Relaxed structures: amorphous SiO2/HfO2 with an oxide layer of 75% Zr and 25% W

Each slab has the added oxide between SiO2 below and HfO2 above. Learned potentials melted, quenched and relaxed it. DFT then relaxed only its middle, for up to 12 steps.

A slab (Hf24O114Si24W2Zr6), relaxed in r2SCAN:
170
Lattice="10.5 0 0 0 10.5 0 0 0 30" pbc="T T F"
O 2.17 0.05 5.424
O 4.675 0.869 5.449
O 9.89 1.242 5.383
O 7.197 1.579 5.626
O 4.207 8.718 5.785
O 5.341 3.475 5.904
Si 0.76 0.581 6.076
Si 3.661 10.243 6.053
Si 5.706 1.906 6.169
O 4.379 6.017 6.163
O 2.787 3.875 6.265
Si 8.631 1.666 6.376
Si 4.265 4.461 6.618
Si 4.683 7.5 6.776
O 0.191 9.733 6.783
O 0.354 4.46 6.934
O 1.183 1.843 7.001
O 8.65 3.185 6.965
O 6.298 7.531 7.037
Si 1.56 3.396 7.213
O 8.454 5.859 7.34
O 8.646 0.603 7.619
Si 9.352 4.511 7.569
O 3.704 10.429 7.679
O 5.608 1.663 7.786
Si 7.62 7.162 7.924
O 8.622 8.437 7.921
Si 9.533 9.768 7.925
O 3.813 7.754 8.131
O 4.452 4.374 8.242
Si 4.726 0.668 8.709
O 2.054 3.38 8.758
O 9.582 4.357 9.165
O 10.304 9.928 9.332
Si 3.236 4.345 9.367
O 7.246 6.784 9.405
O 5.656 9.964 9.413
Si 3.173 7.449 9.577
O 2.842 5.873 9.683
O 1.716 8.14 9.807
O 3.965 1.334 9.951
Si 0.379 8.851 10.397
O 4.346 7.936 10.605
Si 8.094 7.224 10.728
O 9.593 7.87 10.66
O 3.52 3.691 10.804
Si 9.246 4.442 10.756
Si 5.572 9.023 10.76
O 8.367 3.151 11.214
Si 3.44 2.133 11.266
O 8.412 5.74 11.31
O 6.984 8.293 11.276
O 0.14 4.383 11.629
O 1.974 1.547 11.661
O 0.857 9.61 11.736
O 9.796 1.121 12.031
O 5.231 9.953 12.012
Si 0.817 0.608 12.348
Si 8.712 2.22 12.5
O 4.431 2.169 12.552
O 7.328 1.689 13.16
Si 0.118 4.284 13.26
O 9.486 3.139 13.625
O 10.118 5.753 13.754
Zr 5.778 2.707 13.877
O 3.374 9.425 13.918
O 1.013 0.619 13.951
O 6.728 4.481 13.96
Zr 5.364 9.94 13.974
O 1.385 3.76 14.089
O 1.201 7.892 14.246
O 7.184 9.245 14.358
Si 0.076 6.861 14.812
O 5.185 1.127 14.975
O 6.866 6.751 14.994
Zr 1.039 2.103 15.273
O 9.259 7.746 15.326
W 2.644 8.494 15.276
Si 7.647 8.119 15.388
W 6.937 4.943 15.741
O 3.585 7.061 15.668
O 5.465 3.578 15.9
O 8.053 3.62 16.122
O 4.681 9.32 16.106
O 0.645 6.29 16.19
O 2.466 1.743 16.498
O 10.204 1.98 16.694
O 5.458 5.599 16.834
O 2.018 9.185 16.773
O 7.014 1.246 16.911
O 7.123 8.454 16.899
Hf 5.154 0.664 17.102
O 8.006 5.835 17.155
Zr 5.148 7.572 17.212
Si 4.777 4.039 17.422
Zr 9.764 7.027 17.53
O 3.281 4.634 17.631
Zr 8.539 2.129 17.711
O 9.511 8.974 17.846
O 4.461 2.425 17.854
Hf 2.431 1.931 18.549
O 3.663 0.148 18.61
O 3.611 7.523 18.558
O 6.043 10.214 18.724
O 5.82 4.178 18.763
O 10.349 5.462 18.785
O 1.039 7.467 18.903
O 1.169 0.39 19.023
Hf 2.05 5.546 18.974
O 6.097 7.154 18.975
Hf 7.861 9.202 18.989
Hf 2.248 9.127 19.129
O 8.704 0.664 19.189
O 1.408 3.589 19.15
O 8.543 3.554 19.208
O 8.5 7.201 19.231
Hf 7.516 5.422 19.397
O 3.519 2.135 20.327
O 3.633 5.462 20.308
Hf 4.957 0.179 20.423
Hf 10.226 3.966 20.403
Hf 10.225 0.209 20.477
Hf 4.777 7.263 20.483
Hf 4.841 3.614 20.553
Hf 10.087 7.21 20.558
O 3.636 9.028 20.627
O 8.99 9.055 20.696
O 6.043 1.991 20.925
O 8.877 5.487 20.941
O 0.999 9.039 20.892
O 0.334 2.068 20.969
O 6.153 5.488 20.967
O 1.023 5.597 20.966
O 6.164 9.031 20.956
O 4.984 0.283 22.606
O 10.234 0.281 22.6
O 4.993 3.777 22.605
O 10.244 3.77 22.601
O 4.986 7.286 22.609
O 10.238 7.28 22.602
O 2.262 0.281 22.8
O 7.512 0.279 22.802
O 2.271 3.778 22.794
O 7.521 3.779 22.793
O 2.264 7.28 22.801
O 7.513 7.281 22.803
Hf 1.15 2.03 23.086
Hf 6.4 2.03 23.089
Hf 1.155 5.526 23.084
Hf 6.404 5.527 23.09
Hf 1.149 9.031 23.087
Hf 6.397 9.032 23.094
Hf 3.733 0.281 24.191
Hf 8.985 0.279 24.187
Hf 3.737 3.778 24.188
Hf 8.988 3.775 24.185
Hf 3.735 7.28 24.191
Hf 8.988 7.278 24.187
O 2.586 2.034 24.615
O 5.028 2.031 24.563
O 7.838 2.031 24.614
O 10.278 2.025 24.559
O 2.591 5.527 24.614
O 5.032 5.529 24.559
O 7.843 5.526 24.614
O 10.283 5.524 24.553
O 2.586 9.031 24.614
O 5.026 9.036 24.567
O 7.838 9.029 24.617
O 10.278 9.03 24.557

A slab (Hf24O114Si24W2Zr6), relaxed in r2SCAN:
170
Lattice="10.5 0 0 0 10.5 0 0 0 30" pbc="T T F"
O 2.688 8.373 5.444
O 8.114 7.74 5.541
O 5.634 8.903 5.484
O 8.917 5.226 5.776
O 0.233 7.231 5.765
O 9.83 2.774 5.989
O 2.514 5.866 6.114
Si 4.132 8.754 6.146
O 7.098 3.295 6.192
Si 9.237 6.753 6.204
O 1.936 1.716 6.264
Si 1.753 7.309 6.291
Si 7.04 8.724 6.288
O 4.945 4.82 6.434
O 4.581 2.198 6.454
Si 8.638 3.799 6.489
O 7.721 10.191 6.507
Si 0.407 1.832 6.816
O 3.812 10.216 6.754
O 10.269 0.332 6.86
Si 5.612 3.394 6.858
Si 3.354 1.25 6.965
Si 3.883 5.871 7.009
O 4.424 7.41 7.034
Si 8.854 0.055 7.62
O 9.16 6.843 7.827
O 6.888 8.104 7.809
O 1.863 7.658 7.911
O 8.757 3.938 8.116
O 0.353 2.418 8.354
O 3.043 1.366 8.534
O 8.46 1.379 8.47
O 5.71 3.415 8.462
O 3.432 5.638 8.564
Si 8.254 7.881 8.681
O 9.001 9.326 8.664
Si 9.342 2.672 8.947
Si 2.546 6.866 9.189
Si 3.553 1.582 10.04
Si 5.419 3.747 10.007
O 3.635 7.86 9.961
O 7.789 7.22 10.084
O 5.813 5.293 10.218
O 4.976 0.781 10.28
O 3.909 3.162 10.311
O 1.383 6.652 10.296
O 9.29 2.711 10.553
O 7.664 0.598 11.015
O 2.382 1.015 10.995
O 6.395 2.864 10.964
Si 6.733 6.376 11.005
Si 6.195 1.267 11.237
Si 4.163 7.968 11.513
Si 8.97 1.451 11.563
O 1.375 9.073 11.589
O 10.324 0.584 11.653
O 5.66 7.384 11.678
Si 1.486 7.458 11.721
Si 1.356 0.162 11.906
O 7.603 5.6 12.121
O 4.186 9.435 12.187
O 2.98 7.127 12.314
O 0.307 6.902 12.652
O 5.776 1.109 12.819
O 8.525 1.916 13.032
O 4.226 4.504 13.102
O 1.843 0.536 13.448
Si 7.868 5.305 13.685
O 9.48 4.965 13.913
Si 0.239 6.019 13.998
Zr 4.405 10.28 13.96
O 1.656 5.196 14.092
O 7.051 4.01 14.232
Zr 7.016 2.072 14.302
W 3.482 5.118 14.507
O 7.484 6.626 14.515
O 5.876 9.273 14.62
O 3.05 8.85 14.732
O 4.394 6.658 14.838
Si 1.223 1.021 14.927
O 0.529 2.492 14.873
O 5.289 1.416 15.32
O 0.001 6.959 15.272
O 0.13 10.452 15.437
O 3.877 3.83 15.698
Zr 6.478 7.74 15.777
O 2.591 1.12 15.855
O 8.248 1.638 15.896
Zr 9.755 3.206 16.24
W 3.115 7.847 16.227
O 8.288 8.533 16.434
O 2.627 6.048 16.523
O 8.397 4.866 16.619
Zr 4.123 2.075 16.775
Hf 9.155 10.344 16.762
Hf 9.546 6.436 16.936
O 0.383 4.787 16.993
O 5.97 6.154 16.96
O 4.614 8.405 16.96
O 1.73 8.622 17.032
O 10.455 1.898 17.531
O 4.889 0.764 18.202
O 5.466 3.305 18.21
Zr 6.822 5.091 18.261
O 7.916 0.267 18.439
O 2.837 3.326 18.354
Hf 1.796 5.259 18.416
O 10.225 9.779 18.369
O 8.146 6.713 18.496
O 8.018 3.277 18.645
O 0.245 6.766 18.713
O 2.838 7.061 18.803
O 2.328 0.073 18.893
Hf 6.646 1.729 18.97
Hf 1.359 1.895 19.027
Hf 1.425 8.691 19.083
O 0.524 3.908 19.487
O 5.374 5.399 19.842
O 5.161 8.841 19.931
Hf 4.071 0.022 20.056
Hf 4.149 3.539 20.088
Hf 9.158 10.322 20.097
Hf 9.276 3.327 20.214
Hf 4.257 7.126 20.2
Hf 9.162 7.113 20.183
O 10.424 1.488 20.301
O 5.303 1.782 20.478
O 2.822 5.108 20.492
O 0.013 8.676 20.527
O 7.95 1.643 20.643
O 2.771 1.923 20.603
O 8.38 5.184 20.616
O 7.982 8.684 20.617
O 2.764 8.762 20.675
O 3.947 3.471 22.272
O 9.199 3.463 22.274
O 3.954 6.963 22.272
O 9.202 6.966 22.271
O 3.952 10.461 22.275
O 9.201 10.463 22.274
O 1.422 3.464 22.469
O 6.673 3.465 22.468
O 1.429 6.966 22.464
O 6.678 6.966 22.471
O 1.426 10.465 22.47
O 6.676 10.463 22.466
Hf 2.538 1.715 22.759
Hf 7.79 1.715 22.758
Hf 2.541 5.215 22.756
Hf 7.789 5.215 22.758
Hf 2.545 8.716 22.758
Hf 7.794 8.715 22.759
Hf 5.202 3.465 23.856
Hf 10.453 3.463 23.858
Hf 5.207 6.964 23.858
Hf 10.459 6.964 23.853
Hf 5.21 10.463 23.856
Hf 10.457 10.462 23.858
O 3.913 1.72 24.227
O 9.162 1.715 24.231
O 3.91 5.218 24.233
O 9.162 5.218 24.229
O 3.918 8.714 24.232
O 9.168 8.716 24.232
O 1.102 1.713 24.285
O 6.353 1.713 24.281
O 1.103 5.215 24.279
O 6.351 5.213 24.282
O 1.109 8.713 24.281
O 6.359 8.716 24.283

A slab (Hf24O114Si24W2Zr6), relaxed in r2SCAN:
170
Lattice="10.5 0 0 0 10.5 0 0 0 30" pbc="T T F"
O 8.064 9.692 5.388
O 6.904 7.275 5.63
O 8.141 2.042 5.83
O 1.685 6.778 5.899
O 9.667 7.594 5.904
O 1.143 9.414 5.893
O 4.306 6.373 6.026
Si 8.178 8.204 6.093
O 1.596 1.596 6.207
O 2.412 4.269 6.267
Si 8.206 0.493 6.383
Si 0.683 7.931 6.427
O 10.346 3.455 6.582
Si 2.838 5.842 6.553
Si 5.647 7.048 6.682
Si 0.858 0.258 6.775
Si 1.409 3.101 6.84
O 9.749 0.4 6.897
Si 8.802 3.103 6.906
O 8.108 4.556 7.081
O 5.395 8.51 7.411
O 6.993 0.261 7.478
O 7.948 8.412 7.714
O 6.148 6.028 7.83
O 2.857 6.079 8.147
O 0.767 7.976 8.057
Si 6.639 9.309 8.146
O 8.52 2.298 8.303
O 1.36 10.481 8.298
O 1.627 2.932 8.427
Si 7.375 5.182 8.398
Si 0.899 9.18 9.148
O 6.852 3.969 9.332
O 8.305 6.016 9.461
Si 7.653 2.595 9.63
Si 2.493 6.875 9.572
O 2.325 8.5 9.695
O 6.316 9.33 9.684
Si 2.182 2.755 9.91
O 6.628 1.477 10.123
O 1.079 6.217 10.077
O 3.781 2.85 10.33
O 10.254 9.41 10.253
O 3.548 6.445 10.745
O 1.997 1.353 10.8
O 8.756 2.834 10.799
O 1.517 3.837 10.865
Si 8.209 6.456 11.023
Si 6.262 8.887 11.235
Si 1.011 5.256 11.362
O 7.064 7.505 11.353
O 9.522 7.214 11.498
Si 6.096 1.085 11.617
Si 3.39 1.79 11.584
O 4.525 0.671 11.658
O 4.835 8.422 11.711
Si 10.192 8.683 11.731
O 10.066 4.838 11.887
O 7.728 5.072 11.922
Si 8.902 3.815 12.045
O 6.834 10.193 12.017
O 1.223 8.392 12.14
Si 4.185 7.015 12.151
O 6.208 2.409 12.521
O 1.621 5.841 12.723
O 5.101 5.804 12.713
O 3.163 2.586 13.007
O 9.48 9.409 12.953
Zr 6.174 4.271 13.238
Si 1.668 7.366 13.319
O 3.268 7.517 13.426
O 8.717 3.157 13.486
O 0.882 3.249 14.296
Si 2.527 3.039 14.438
O 5.458 9.056 14.358
O 0.783 7.689 14.608
O 0.29 0.651 14.927
O 3.141 4.439 14.942
Zr 10.015 9.312 14.951
O 6.444 4.139 15.073
W 9.81 2.946 15.291
O 2.83 1.957 15.575
O 8.41 1.89 15.83
W 4.583 8.824 15.798
O 9.137 4.439 15.859
O 8.276 9.543 15.881
O 3.093 9.809 15.858
O 4.062 7.112 16.094
Zr 1.587 0.665 16.468
Hf 2.951 5.509 16.587
O 0.308 2.49 16.823
O 0.472 9.454 16.875
Zr 7.565 0.444 17.028
Zr 7.181 4.027 16.966
O 1.12 5.792 17.029
O 5.697 9.518 17.074
O 6.223 2.18 17.2
O 6.257 5.694 17.247
O 3.655 4.761 18.29
O 9.151 0.602 18.448
O 8.798 3.681 18.439
O 1.35 0.764 18.632
O 9.444 7.605 18.665
O 4.119 0.491 18.82
O 4.169 7.658 18.805
O 6.684 0.406 18.947
Hf 0.281 6.042 18.873
O 1.478 7.699 18.876
Zr 0.124 9.287 18.898
Hf 10.464 2.409 19.008
O 1.039 4.086 19.042
O 6.677 7.687 18.996
Hf 5.422 2.094 19.094
O 6.266 3.998 19.066
Hf 5.424 5.989 19.055
Hf 5.316 9.285 19.287
O 3.808 2.546 20.249
O 9.158 5.676 20.244
Hf 2.67 0.637 20.31
Hf 7.922 4.051 20.316
Hf 2.661 4.217 20.285
Hf 8.117 7.513 20.321
Hf 8.079 0.526 20.432
Hf 2.819 7.601 20.383
O 9.183 9.342 20.464
O 9.15 2.307 20.564
O 3.912 5.817 20.591
O 1.363 5.952 20.734
O 3.875 9.362 20.719
O 1.346 9.489 20.686
O 6.598 2.193 20.785
O 1.327 2.254 20.771
O 6.683 5.842 20.777
O 6.641 9.379 20.88
O 2.516 0.593 22.451
O 7.765 0.599 22.459
O 2.516 4.1 22.452
O 7.772 4.096 22.46
O 2.52 7.595 22.452
O 7.771 7.59 22.457
O 10.486 0.596 22.643
O 5.241 4.096 22.645
O 10.493 7.599 22.648
O 5.24 0.599 22.654
O 10.492 4.1 22.656
O 5.244 7.596 22.653
Hf 1.102 2.346 22.932
Hf 6.356 2.348 22.943
Hf 6.358 5.845 22.94
Hf 1.107 5.85 22.937
Hf 1.106 9.35 22.933
Hf 6.354 9.347 22.94
Hf 3.765 0.596 24.038
Hf 9.02 0.595 24.04
Hf 3.768 4.095 24.036
Hf 9.02 4.097 24.047
Hf 3.768 7.595 24.039
Hf 9.021 7.596 24.041
O 2.469 2.346 24.404
O 7.722 2.35 24.419
O 7.723 5.846 24.418
O 2.47 5.851 24.414
O 2.473 9.348 24.409
O 7.725 9.346 24.41
O 10.164 2.342 24.46
O 4.91 2.35 24.464
O 4.913 5.842 24.459
O 10.166 5.851 24.465
O 4.914 9.345 24.464
O 10.167 9.349 24.461

A slab (Hf24O114Si24W2Zr6), relaxed in r2SCAN:
170
Lattice="10.5 0 0 0 10.5 0 0 0 30" pbc="T T F"
O 3.106 8.949 5.335
O 0.48 10.253 5.364
O 5.95 8.423 5.486
O 4.925 0.256 5.816
O 8.492 9.428 5.923
Si 4.584 9.181 6.013
O 8.967 1.576 6.064
Si 1.683 9.349 6.058
Si 9.61 0.079 6.242
O 7.892 6.78 6.161
Si 7.364 8.308 6.33
O 0.907 7.991 6.451
O 6.48 2.259 6.579
O 8.209 4.13 6.755
O 10.202 5.732 6.874
Si 5.309 1.259 7.02
Si 8.014 2.541 6.986
Si 8.597 5.654 7.105
O 3.987 2.076 7.388
O 2.145 10.183 7.37
Si 0.682 6.831 7.53
O 4.511 8.769 7.607
O 10.131 0.107 7.8
O 2.105 6.207 7.901
O 7.072 8.589 7.914
O 5.833 0.377 8.283
O 1.533 2.036 8.348
Si 1.116 0.447 8.363
O 8.243 2.182 8.558
Si 3.064 2.583 8.586
Si 5.747 9.278 8.552
O 3.358 4.165 8.654
O 8.265 6.064 8.655
O 0.012 7.313 8.934
Si 2.675 5.5 9.221
Si 9.133 7.064 9.692
O 0.943 10.168 9.774
O 3.452 1.908 10
O 1.274 4.964 10.009
O 5.77 8.849 10.096
Si 8.534 2.14 10.151
O 3.634 6.349 10.178
O 8.974 8.625 10.228
O 9.546 3.404 10.525
O 9.243 0.75 10.572
Si 10.035 9.853 10.603
O 7.101 2.061 10.906
Si 10.407 4.744 10.876
O 9.424 6.046 10.921
O 2.302 8.214 11.354
Si 3.293 1.834 11.606
Si 3.411 7.061 11.641
Si 6.016 8.736 11.719
O 2.524 0.455 11.958
O 0.2 9.563 12.065
Si 6.297 1.411 12.18
O 4.766 1.909 12.208
O 2.53 3.159 12.174
O 4.712 7.85 12.191
Si 1.828 9.508 12.236
O 6.191 10.288 12.195
O 0.49 4.811 12.417
O 7.252 7.956 12.404
O 6.442 4.678 12.513
O 2.931 5.831 12.628
Si 2.05 4.49 12.94
O 6.991 2.064 13.483
O 8.957 3.709 13.706
O 2.269 9.075 13.706
W 7.084 3.94 13.902
Zr 8.189 7.844 14.204
O 1.59 4.289 14.47
Zr 10.102 5.062 14.561
O 8.626 9.651 14.644
O 10.022 7.106 14.795
O 7.854 5.622 14.852
O 5.751 3.778 15.106
Si 2.611 9.15 15.26
O 3.596 10.386 15.577
O 3.234 7.769 15.784
O 1.69 2.107 16.011
O 1.178 9.451 15.989
O 7.427 7.987 16.118
O 6.144 0.212 16.168
O 10.082 3.947 16.288
O 1.197 5.799 16.408
O 3.266 4.243 16.53
Hf 7.946 10.052 16.489
O 9.157 1.252 16.605
Si 4.641 0.367 16.715
W 1.462 3.734 16.807
O 5.235 5.822 16.83
Zr 0.121 7.567 16.981
Zr 0.601 0.604 17.086
O 4.419 1.896 17.105
Hf 5.227 3.708 17.134
Zr 7.229 6.196 17.087
Zr 3.181 6.303 17.129
O 7.308 3.972 17.195
O 9.759 9.454 17.688
Hf 8.952 2.98 17.793
O 9.249 6.394 17.822
O 4.406 9.847 18.035
O 0.575 2.556 18.084
O 1.693 7.803 18.153
O 1.884 4.599 18.506
O 7.319 9.725 18.477
O 1.727 0.075 18.704
O 3.807 6.896 18.921
O 6.893 6.699 18.961
O 5.262 4.297 19.122
O 8.836 1.466 19.208
Hf 3.118 8.879 19.249
O 8.935 4.088 19.471
O 5.443 1.491 19.581
Hf 9.018 9.786 19.776
Hf 5.882 10.127 19.756
O 9.389 7.951 20.101
Hf 8.811 6.083 20.179
Hf 5.325 6.394 20.301
O 4.953 8.416 20.317
Hf 1.766 1.151 20.493
O 3.079 2.676 20.473
Hf 1.827 4.37 20.493
Hf 5.191 3.046 20.686
O 0.525 2.811 20.827
O 3.259 10.255 20.827
Hf 8.937 2.532 20.89
O 0.007 0.111 20.955
O 3.722 5.146 21.047
O 0.136 5.411 20.981
O 7.413 10.246 21.001
O 7.065 5.565 21.093
O 7.083 2.915 21.231
O 1.858 1.34 22.651
O 5.36 1.34 22.655
O 8.86 1.341 22.654
O 1.861 6.592 22.66
O 5.36 6.588 22.657
O 8.863 6.592 22.657
O 1.863 4.065 22.85
O 5.363 9.312 22.849
O 5.362 4.061 22.851
O 8.863 4.065 22.855
O 1.863 9.313 22.853
O 8.861 9.313 22.851
Hf 0.112 5.18 23.142
Hf 3.613 5.179 23.14
Hf 7.113 5.177 23.139
Hf 0.111 10.428 23.136
Hf 3.614 10.426 23.135
Hf 7.113 10.428 23.138
Hf 1.862 2.59 24.237
Hf 5.361 2.59 24.241
Hf 8.862 2.59 24.24
Hf 1.861 7.842 24.245
Hf 5.362 7.841 24.241
Hf 8.861 7.841 24.242
O 0.112 1.295 24.608
O 3.612 1.294 24.605
O 7.113 1.294 24.612
O 0.111 6.546 24.616
O 3.613 6.545 24.613
O 7.112 6.545 24.611
O 0.115 3.735 24.664
O 3.612 3.736 24.665
O 7.111 3.735 24.666
O 0.111 8.989 24.664
O 3.613 8.987 24.665
O 7.11 8.986 24.666

A slab (Hf24O114Si24W2Zr6), relaxed in r2SCAN:
170
Lattice="10.5 0 0 0 10.5 0 0 0 30" pbc="T T F"
O 5.563 3.87 5.397
O 8.309 4.967 5.411
O 2.836 3.386 5.631
O 0.028 6.51 5.671
O 0.514 9.245 5.786
O 0.252 3.848 5.894
O 1.137 1.319 6.089
Si 7.028 4.199 6.099
Si 9.777 5.136 6.133
O 6.629 0.207 6.291
O 9.182 0.542 6.31
O 7.637 2.713 6.307
Si 4.324 3.213 6.273
O 4.456 1.588 6.402
Si 1.472 2.885 6.368
Si 0.607 7.782 6.501
O 4.326 9.26 6.45
Si 0.201 0.11 6.622
Si 5.103 0.162 6.843
Si 7.81 1.194 6.807
O 2.194 7.564 6.819
O 6.644 5.121 7.394
Si 3.623 8.075 7.39
O 4.559 6.758 7.603
O 4.365 4.037 7.696
O 9.522 5.233 7.72
O 10.154 7.907 7.824
O 1.792 2.909 7.959
Si 5.218 5.362 8.162
O 0.399 10.289 8.243
O 7.838 1.337 8.409
O 5.194 0.178 8.451
O 3.38 8.829 8.815
Si 10.381 8.952 9.056
Si 9.443 4.741 9.249
O 8.038 3.946 9.39
Si 1.556 3.169 9.529
Si 7.707 2.376 9.631
O 0.011 3.598 9.635
Si 4.458 9.756 9.572
O 5.331 5.382 9.754
O 0.868 8.105 10.044
O 9.128 9.346 10.019
O 6.165 2.296 10.113
O 2.392 4.39 10.2
O 9.665 6.015 10.238
O 5.559 8.761 10.21
O 1.915 1.867 10.413
O 3.696 0.039 10.74
O 8.666 1.919 10.854
Si 0.19 7.003 11.05
Si 5.336 5.416 11.37
Si 2.99 1.279 11.479
Si 8.931 9.163 11.64
Si 5.779 2.546 11.663
Si 2.37 4.956 11.736
Si 5.979 8.31 11.693
O 4.202 2.326 11.832
O 1.303 6.17 11.831
O 6.136 6.72 11.839
O 6.066 4.109 12.001
O 3.848 5.553 11.976
O 7.417 8.891 12.019
O 9.847 7.912 12.111
Si 8.374 1.437 12.359
O 9.184 0.029 12.479
O 6.732 1.541 12.54
O 4.936 8.966 12.726
O 2.331 1.037 12.931
O 1.987 3.866 12.86
O 8.946 2.341 13.563
Zr 2.299 2.523 14.288
Si 4.81 9.059 14.322
O 3.226 9.121 14.694
O 5.493 7.713 14.939
O 5.565 10.35 14.981
O 4.184 2.589 15.068
O 0.713 1.899 15.412
Zr 9.264 2.174 15.453
O 2.055 4.346 15.631
O 8.927 10.447 15.659
O 9.285 7.562 15.75
O 9.309 4.089 15.865
O 1.785 7.077 16.139
Zr 5.174 1.365 16.168
Zr 2.507 9.384 16.47
O 7.256 2.208 16.634
O 3.401 0.588 16.71
Zr 5.591 6.938 16.708
W 9.082 9.054 16.695
O 7.158 5.726 16.819
W 2.217 5.549 16.87
O 4.068 5.626 16.913
Zr 9.105 5.704 16.874
O 7.326 8.64 17.181
O 0.411 9.146 17.171
O 4.066 8.41 17.26
O 0.519 5.084 17.733
O 5.352 1.902 18.431
Hf 7.337 3.028 18.449
O 9.372 2.089 18.534
O 9.249 7.285 18.625
O 8.79 4.586 18.744
O 9.054 9.798 18.739
O 2.594 4.719 18.768
O 2.143 2.228 18.869
O 5.723 7.205 18.875
O 2.15 7.301 18.857
O 2.224 9.79 18.939
Hf 0.416 3.311 19.018
O 5.756 4.341 18.967
O 5.671 9.727 19.056
Hf 3.978 3.255 19.226
Hf 0.486 8.485 19.236
Hf 3.95 8.488 19.29
Hf 7.358 8.547 19.273
O 7.374 1.82 20.121
Hf 9.171 0.757 20.261
Hf 2.15 0.748 20.363
Hf 5.647 0.699 20.364
Hf 5.778 5.776 20.413
Hf 2.207 5.94 20.402
Hf 9.11 5.851 20.371
O 0.363 1.838 20.578
O 0.386 7.027 20.645
O 7.497 7.084 20.635
O 3.947 1.837 20.651
O 0.431 4.508 20.678
O 3.953 7.002 20.665
O 0.361 9.824 20.766
O 7.492 9.882 20.848
O 3.952 4.504 20.872
O 7.465 4.608 20.94
O 3.896 9.845 20.87
O 2.175 0.471 22.495
O 5.68 0.469 22.494
O 9.178 0.473 22.495
O 2.184 5.722 22.508
O 5.683 5.721 22.508
O 9.186 5.726 22.514
O 2.179 3.195 22.699
O 5.682 3.194 22.697
O 9.181 3.198 22.703
O 2.184 8.442 22.692
O 5.682 8.44 22.692
O 9.183 8.445 22.7
Hf 0.432 4.313 22.996
Hf 3.931 4.31 22.988
Hf 7.431 4.312 22.993
Hf 0.433 9.56 22.976
Hf 3.933 9.558 22.974
Hf 7.431 9.558 22.978
Hf 2.178 1.72 24.083
Hf 5.68 1.72 24.081
Hf 9.179 1.72 24.084
Hf 2.185 6.975 24.09
Hf 5.682 6.974 24.091
Hf 9.185 6.977 24.096
O 3.93 0.427 24.446
O 0.427 0.425 24.451
O 7.428 0.425 24.451
O 0.429 2.867 24.517
O 3.929 2.868 24.512
O 7.428 2.867 24.515
O 0.44 5.679 24.471
O 3.935 5.678 24.463
O 7.433 5.679 24.468
O 0.436 8.123 24.51
O 3.933 8.123 24.511
O 7.431 8.122 24.512
